Relaxed structures from a DFT study of Al(iPr-amd)Cl adsorbed on Al/Ni-terminated NiAl(110)

They can include metastable forms and reference structures, such as a clean host or a free molecule. Learned potentials proposed many of the starting structures, and made any amorphous part.

A slab (Al57C8ClH17N2Ni56), relaxed in rev-vdW-DF2 with the first 56 atoms held:
141
Lattice="14.112 0 0 -4.704 11.6418 0 0 0 25" pbc="T T F"
Ni 0 0 6
Ni 7.056 0 6
Al 4.704 0.832 6
Al 11.76 0.832 6
Ni 2.352 1.663 6
Ni 9.408 1.663 6
Al 0 2.495 6
Al 7.056 2.495 6
Ni 4.704 3.326 6
Ni 11.76 3.326 6
Al 2.352 4.158 6
Al 9.408 4.158 6
Ni 0 4.989 6
Ni 7.056 4.989 6
Al -2.352 5.821 6
Al 4.704 5.821 6
Ni 2.352 6.652 6
Ni 9.408 6.652 6
Al 0 7.484 6
Al 7.056 7.484 6
Ni -2.352 8.316 6
Ni 4.704 8.316 6
Al 2.352 9.147 6
Al 9.408 9.147 6
Ni 0 9.979 6
Ni 7.056 9.979 6
Al -2.352 10.81 6
Al 4.704 10.81 6
Ni 3.528 0 8.037
Ni 10.584 0 8.037
Al 1.176 0.832 8.037
Al 8.232 0.832 8.037
Ni 5.88 1.663 8.037
Ni 12.936 1.663 8.037
Al 3.528 2.495 8.037
Al 10.584 2.495 8.037
Ni 1.176 3.326 8.037
Ni 8.232 3.326 8.037
Al -1.176 4.158 8.037
Al 5.88 4.158 8.037
Ni 3.528 4.989 8.037
Ni 10.584 4.989 8.037
Al 1.176 5.821 8.037
Al 8.232 5.821 8.037
Ni -1.176 6.652 8.037
Ni 5.88 6.652 8.037
Al 3.528 7.484 8.037
Al 10.584 7.484 8.037
Ni 1.176 8.316 8.037
Ni 8.232 8.316 8.037
Al -1.176 9.147 8.037
Al 5.88 9.147 8.037
Ni -3.528 9.979 8.037
Ni 3.528 9.979 8.037
Al 1.176 10.81 8.037
Al 8.232 10.81 8.037
Ni -0.001 0 10.043
Ni 2.351 1.659 10.039
Ni 9.41 1.667 10.045
Ni 11.759 3.326 10.048
Ni 0.001 4.986 10.046
Ni 2.347 6.647 10.037
Ni 9.412 6.652 10.034
Ni -2.351 8.313 10.041
Ni 4.704 8.319 10.034
Ni -0.005 9.98 10.043
Ni 7.06 9.982 10.04
Ni 7.047 0.016 10.059
Al 4.699 0.831 10.066
Al 11.762 0.834 10.071
Al 0 2.495 10.078
Al 7.063 2.497 10.058
Ni 4.738 3.327 10.08
Al 2.355 4.151 10.064
Al 9.408 4.159 10.076
Ni 7.037 4.971 10.078
Al -2.35 5.819 10.074
Al 4.701 5.82 10.072
Al -0.001 7.484 10.075
Al 7.06 7.483 10.064
Al 2.347 9.147 10.067
Al 9.41 9.147 10.073
Al -2.357 10.806 10.07
Al 4.705 10.81 10.068
Ni 10.591 0.001 11.992
Ni 5.914 1.668 12.02
Ni 12.931 1.66 12
Ni 1.184 3.329 12.004
Ni 8.21 3.312 11.997
Ni 3.521 4.992 11.985
Ni 10.593 4.988 12.001
Ni -1.176 6.649 12
Ni 5.877 6.656 11.983
Ni 1.175 8.321 12
Ni 8.231 8.317 11.992
Ni -3.529 9.977 12.001
Ni 3.529 9.967 11.983
Ni -1.188 11.63 11.99
Al 3.533 2.495 12.143
Al 8.247 5.822 12.144
Al 1.171 0.834 12.191
Al 8.252 0.809 12.191
Al 10.578 2.497 12.204
Al -1.172 4.154 12.2
Al 1.176 5.824 12.193
Al 3.524 7.483 12.181
Al 10.583 7.482 12.2
Al -1.178 9.138 12.19
Al 5.88 9.152 12.181
Al 1.181 10.81 12.177
Al 8.235 10.809 12.2
Al 5.851 4.2 12.46
Al 6.279 2.005 14.292
H 5.941 6.694 14.502
H -1.102 11.625 14.534
N 5.999 3.96 14.653
H 7.815 4.926 14.659
H 3.762 5.465 14.99
C 4.799 3.637 15.3
C 6.931 4.923 15.327
N 4.658 2.334 15.366
C 6.418 6.359 15.437
Cl 7.676 0.91 15.525
H 2.576 2.044 15.513
C 3.605 0.151 15.623
H 7.268 7.032 15.627
C 3.785 4.646 15.724
H 2.786 4.194 15.785
C 3.506 1.635 15.955
H -1.957 11.25 16.044
H -0.173 11.365 16.039
H 5.703 6.483 16.263
H 7.842 3.405 16.616
C 7.38 4.398 16.691
H 4.036 5.072 16.708
H 8.115 5.091 17.125
H 6.53 4.333 17.39
C 3.491 1.845 17.473
H 3.391 2.903 17.749
H 2.646 1.297 17.913
H 4.422 1.458 17.912

A slab (Al57C8ClH17N2Ni56), relaxed in rev-vdW-DF2 with the first 56 atoms held:
141
Lattice="14.112 0 0 -4.704 11.6418 0 0 0 25" pbc="T T F"
Ni 0 0 6
Ni 7.056 0 6
Al 4.704 0.832 6
Al 11.76 0.832 6
Ni 2.352 1.663 6
Ni 9.408 1.663 6
Al 0 2.495 6
Al 7.056 2.495 6
Ni 4.704 3.326 6
Ni 11.76 3.326 6
Al 2.352 4.158 6
Al 9.408 4.158 6
Ni 0 4.989 6
Ni 7.056 4.989 6
Al -2.352 5.821 6
Al 4.704 5.821 6
Ni 2.352 6.652 6
Ni 9.408 6.652 6
Al 0 7.484 6
Al 7.056 7.484 6
Ni -2.352 8.316 6
Ni 4.704 8.316 6
Al 2.352 9.147 6
Al 9.408 9.147 6
Ni 0 9.979 6
Ni 7.056 9.979 6
Al -2.352 10.81 6
Al 4.704 10.81 6
Ni 3.528 0 8.037
Ni 10.584 0 8.037
Al 1.176 0.832 8.037
Al 8.232 0.832 8.037
Ni 5.88 1.663 8.037
Ni 12.936 1.663 8.037
Al 3.528 2.495 8.037
Al 10.584 2.495 8.037
Ni 1.176 3.326 8.037
Ni 8.232 3.326 8.037
Al -1.176 4.158 8.037
Al 5.88 4.158 8.037
Ni 3.528 4.989 8.037
Ni 10.584 4.989 8.037
Al 1.176 5.821 8.037
Al 8.232 5.821 8.037
Ni -1.176 6.652 8.037
Ni 5.88 6.652 8.037
Al 3.528 7.484 8.037
Al 10.584 7.484 8.037
Ni 1.176 8.316 8.037
Ni 8.232 8.316 8.037
Al -1.176 9.147 8.037
Al 5.88 9.147 8.037
Ni -3.528 9.979 8.037
Ni 3.528 9.979 8.037
Al 1.176 10.81 8.037
Al 8.232 10.81 8.037
Ni -0.001 0.006 10.041
Ni 7.057 -0.001 10.042
Ni 2.351 1.664 10.042
Ni 4.701 3.324 10.044
Ni 11.763 3.324 10.044
Ni -0.001 4.99 10.041
Ni 7.057 4.985 10.037
Ni 2.351 6.655 10.04
Ni 9.414 6.655 10.036
Ni -2.351 8.317 10.045
Ni -0.002 9.976 10.04
Al 4.699 0.83 10.069
Al 11.762 0.831 10.076
Ni 9.419 1.649 10.053
Al 0.002 2.498 10.073
Al 7.056 2.499 10.07
Al 2.35 4.159 10.076
Al 9.411 4.158 10.069
Al -2.351 5.82 10.076
Al 4.698 5.82 10.062
Al 0 7.484 10.075
Al 7.059 7.481 10.071
Ni 4.714 8.327 10.076
Al 2.353 9.145 10.078
Al 9.409 9.154 10.06
Ni 7.032 9.981 10.081
Al -2.353 10.811 10.075
Al 4.7 10.809 10.055
Ni 3.528 0.002 11.998
Ni 5.868 1.667 11.991
Ni 12.945 1.673 11.998
Ni 1.175 3.329 12.002
Ni 8.231 3.346 11.993
Ni 3.531 4.992 11.997
Ni 10.582 4.985 12.001
Ni 5.87 6.636 11.976
Ni -1.177 6.654 12.001
Ni 1.171 8.316 12.003
Ni 8.254 8.318 11.973
Ni -3.533 9.977 11.996
Ni 3.554 9.998 11.997
Ni 5.832 11.631 12.04
Al 1.179 0.831 12.195
Al 8.207 0.869 12.161
Al 3.521 2.497 12.198
Al 10.577 2.493 12.179
Al -1.174 4.164 12.19
Al 5.879 4.157 12.196
Al 1.176 5.822 12.199
Al 8.23 5.83 12.196
Al 3.516 7.484 12.19
Al 10.587 7.481 12.199
Al -1.178 9.151 12.201
Al 1.173 10.808 12.163
Al 8.228 10.817 12.17
Al 5.911 9.106 12.314
Al 5.251 11.287 14.286
H 2.076 10.794 14.642
H 13.031 0.98 14.847
Cl 5.893 9.197 14.878
H 11.674 3.144 14.988
H 6.191 1.557 15.096
N 8.43 0.062 15.391
C 2.349 11.266 15.607
H 5.027 0.369 15.718
C 6.05 0.757 15.838
N 10.476 0.777 15.767
C 12.9 0.847 15.934
C 11.565 2.984 16.072
C 9.211 0.784 16.213
H 8.212 11.411 16.157
H -0.356 1.323 16.433
C 11.59 1.486 16.389
H 10.621 3.454 16.387
H 2.95 9.338 16.416
H 12.395 3.502 16.577
H 1.235 9.748 16.686
C 2.257 10.156 16.659
H 6.125 1.19 16.846
H 8.259 2.449 17.146
C 8.754 1.511 17.44
H 11.515 1.358 17.486
H 2.5 10.525 17.668
H 8.027 0.914 18.003
H 9.598 1.758 18.094

A slab (Al57C8ClH17N2Ni56), relaxed in rev-vdW-DF2 with the first 56 atoms held:
141
Lattice="14.112 0 0 -4.704 11.6418 0 0 0 25" pbc="T T F"
Ni 0 0 6
Ni 7.056 0 6
Al 4.704 0.832 6
Al 11.76 0.832 6
Ni 2.352 1.663 6
Ni 9.408 1.663 6
Al 0 2.495 6
Al 7.056 2.495 6
Ni 4.704 3.326 6
Ni 11.76 3.326 6
Al 2.352 4.158 6
Al 9.408 4.158 6
Ni 0 4.989 6
Ni 7.056 4.989 6
Al -2.352 5.821 6
Al 4.704 5.821 6
Ni 2.352 6.652 6
Ni 9.408 6.652 6
Al 0 7.484 6
Al 7.056 7.484 6
Ni -2.352 8.316 6
Ni 4.704 8.316 6
Al 2.352 9.147 6
Al 9.408 9.147 6
Ni 0 9.979 6
Ni 7.056 9.979 6
Al -2.352 10.81 6
Al 4.704 10.81 6
Ni 3.528 0 8.037
Ni 10.584 0 8.037
Al 1.176 0.832 8.037
Al 8.232 0.832 8.037
Ni 5.88 1.663 8.037
Ni 12.936 1.663 8.037
Al 3.528 2.495 8.037
Al 10.584 2.495 8.037
Ni 1.176 3.326 8.037
Ni 8.232 3.326 8.037
Al -1.176 4.158 8.037
Al 5.88 4.158 8.037
Ni 3.528 4.989 8.037
Ni 10.584 4.989 8.037
Al 1.176 5.821 8.037
Al 8.232 5.821 8.037
Ni -1.176 6.652 8.037
Ni 5.88 6.652 8.037
Al 3.528 7.484 8.037
Al 10.584 7.484 8.037
Ni 1.176 8.316 8.037
Ni 8.232 8.316 8.037
Al -1.176 9.147 8.037
Al 5.88 9.147 8.037
Ni -3.528 9.979 8.037
Ni 3.528 9.979 8.037
Al 1.176 10.81 8.037
Al 8.232 10.81 8.037
Ni 0 0.001 10.04
Ni 2.353 1.659 10.046
Ni 11.76 3.328 10.039
Ni 0.002 4.99 10.044
Ni 7.058 4.987 10.04
Ni 2.351 6.65 10.044
Ni 9.411 6.653 10.038
Ni -2.354 8.313 10.041
Ni 4.701 8.31 10.033
Ni -0.004 9.983 10.038
Ni 7.062 9.98 10.036
Ni 7.064 0.026 10.085
Al 4.706 0.831 10.078
Al 11.762 0.838 10.06
Ni 9.392 1.657 10.078
Al 0.001 2.497 10.074
Al 7.054 2.497 10.068
Ni 4.712 3.307 10.058
Al 2.353 4.156 10.07
Al 9.411 4.156 10.073
Al -2.35 5.821 10.073
Al 4.701 5.818 10.07
Al -0.001 7.486 10.075
Al 7.057 7.487 10.07
Al 2.345 9.149 10.058
Al 9.409 9.147 10.075
Al -2.356 10.807 10.071
Al 4.705 10.805 10.071
Ni 10.603 0.003 11.973
Ni 12.932 1.661 11.992
Ni 1.177 3.332 12.002
Ni 8.224 3.321 11.994
Ni 3.515 4.997 11.994
Ni 10.586 4.995 11.998
Ni -1.177 6.652 12
Ni 5.883 6.656 11.993
Ni 1.179 8.322 11.995
Ni 8.229 8.318 11.998
Ni -3.531 9.977 12.001
Ni 3.52 9.962 11.972
Ni -1.197 11.639 11.994
Ni 5.891 1.697 12.069
Al 1.163 0.836 12.182
Al 3.523 2.504 12.189
Al 10.595 2.506 12.187
Al -1.177 4.157 12.198
Al 5.862 4.173 12.164
Al 1.172 5.827 12.2
Al 8.237 5.826 12.164
Al 3.528 7.484 12.198
Al 10.583 7.486 12.201
Al -1.178 9.143 12.186
Al 5.876 9.152 12.191
Al 1.17 10.816 12.157
Al 8.234 10.809 12.2
Al 8.258 0.8 12.324
Al 6.264 1.904 14.37
H 2.828 0.191 14.72
H 6.025 5.861 14.73
Cl 8.224 0.833 14.843
H 8.333 4.55 14.797
H 0.264 10.417 14.899
C 2.837 0.326 15.814
N 5.092 1.339 15.804
N 6.16 3.27 15.75
C 5.963 5.741 15.824
C 8.216 4.58 15.893
H 2.375 1.3 16.038
C 0.222 10.554 15.992
H 4.896 5.664 16.086
C 4.274 0.251 16.334
H 8.781 3.732 16.307
C 6.741 4.505 16.281
H 8.665 5.517 16.254
H 6.375 6.652 16.286
H -2.488 11.174 16.258
C 5.318 2.491 16.445
H -0.364 9.721 16.406
H 1.248 10.497 16.383
H 4.256 0.34 17.436
H 6.693 4.456 17.385
C 4.729 2.85 17.777
H 3.731 2.411 17.892
H 4.651 3.937 17.893
H 5.364 2.463 18.591

A slab (Al57C8ClH17N2Ni56), relaxed in rev-vdW-DF2 with the first 56 atoms held:
141
Lattice="14.112 0 0 -4.704 11.6418 0 0 0 25" pbc="T T F"
Ni 0 0 6
Ni 7.056 0 6
Al 4.704 0.832 6
Al 11.76 0.832 6
Ni 2.352 1.663 6
Ni 9.408 1.663 6
Al 0 2.495 6
Al 7.056 2.495 6
Ni 4.704 3.326 6
Ni 11.76 3.326 6
Al 2.352 4.158 6
Al 9.408 4.158 6
Ni 0 4.989 6
Ni 7.056 4.989 6
Al -2.352 5.821 6
Al 4.704 5.821 6
Ni 2.352 6.652 6
Ni 9.408 6.652 6
Al 0 7.484 6
Al 7.056 7.484 6
Ni -2.352 8.316 6
Ni 4.704 8.316 6
Al 2.352 9.147 6
Al 9.408 9.147 6
Ni 0 9.979 6
Ni 7.056 9.979 6
Al -2.352 10.81 6
Al 4.704 10.81 6
Ni 3.528 0 8.037
Ni 10.584 0 8.037
Al 1.176 0.832 8.037
Al 8.232 0.832 8.037
Ni 5.88 1.663 8.037
Ni 12.936 1.663 8.037
Al 3.528 2.495 8.037
Al 10.584 2.495 8.037
Ni 1.176 3.326 8.037
Ni 8.232 3.326 8.037
Al -1.176 4.158 8.037
Al 5.88 4.158 8.037
Ni 3.528 4.989 8.037
Ni 10.584 4.989 8.037
Al 1.176 5.821 8.037
Al 8.232 5.821 8.037
Ni -1.176 6.652 8.037
Ni 5.88 6.652 8.037
Al 3.528 7.484 8.037
Al 10.584 7.484 8.037
Ni 1.176 8.316 8.037
Ni 8.232 8.316 8.037
Al -1.176 9.147 8.037
Al 5.88 9.147 8.037
Ni -3.528 9.979 8.037
Ni 3.528 9.979 8.037
Al 1.176 10.81 8.037
Al 8.232 10.81 8.037
Ni 2.353 1.663 10.042
Ni 9.405 1.669 10.042
Ni 11.758 3.328 10.042
Ni -0.004 4.987 10.044
Ni 7.059 4.987 10.044
Ni 2.352 6.649 10.037
Ni 9.406 6.654 10.042
Ni -2.353 8.318 10.04
Ni 4.71 8.319 10.036
Ni 7.057 9.98 10.045
Ni 9.405 11.639 10.04
Ni 7.032 0.003 10.081
Al 4.7 0.831 10.053
Al 11.758 0.833 10.075
Al -0.006 2.494 10.068
Al 7.057 2.494 10.078
Ni 4.714 3.313 10.052
Al 2.351 4.163 10.069
Al 9.409 4.161 10.073
Al 4.706 5.822 10.069
Al 11.757 5.823 10.076
Al -0.007 7.483 10.062
Al 7.057 7.483 10.076
Al 2.355 9.145 10.072
Al 9.407 9.147 10.075
Ni 0.01 9.991 10.076
Al -2.351 10.808 10.078
Al 4.704 10.818 10.06
Ni 3.556 0.022 11.998
Ni 10.578 -0.001 11.997
Ni 5.826 1.651 12.042
Ni 12.934 1.666 11.998
Ni 1.161 3.331 11.99
Ni 8.239 3.336 11.999
Ni 3.527 5.011 11.993
Ni 10.582 4.992 12.002
Ni 5.877 6.649 12.001
Ni -1.174 6.656 11.997
Ni 1.165 8.299 11.976
Ni 8.23 8.317 12.001
Ni -3.534 9.98 12.002
Ni 3.55 9.982 11.973
Al 1.172 0.83 12.16
Al 8.226 0.839 12.172
Al 3.499 2.536 12.159
Al 10.586 2.495 12.196
Al -1.185 4.161 12.198
Al 5.871 4.155 12.178
Al 1.174 5.821 12.196
Al 8.233 5.827 12.191
Al 3.526 7.494 12.195
Al 10.584 7.486 12.199
Al -1.189 9.149 12.189
Al 5.883 9.144 12.199
Al 8.229 10.814 12.201
Al 1.207 10.767 12.313
Al 5.202 1.287 14.28
H 2.023 0.779 14.619
H 8.261 2.663 14.85
Cl 1.173 10.851 14.877
H 6.872 4.808 14.989
H 1.434 3.184 15.089
N 3.669 1.686 15.383
C 2.292 1.246 15.589
H 0.264 1.99 15.686
C 1.285 2.376 15.822
N 5.705 2.425 15.763
C 8.128 2.525 15.935
C 6.764 4.645 16.073
H 8.157 1.448 16.155
C 4.44 2.416 16.206
H 8.976 3.011 16.44
C 6.809 3.147 16.388
H 5.815 5.103 16.387
H -1.817 10.952 16.384
C 2.195 0.128 16.632
H 7.587 5.173 16.578
H -3.532 11.363 16.654
H 1.349 2.798 16.834
H 3.466 4.067 17.145
C 3.971 3.133 17.436
H 6.733 3.017 17.485
H 2.437 0.489 17.644
H 3.252 2.525 17.995
H 4.811 3.388 18.092
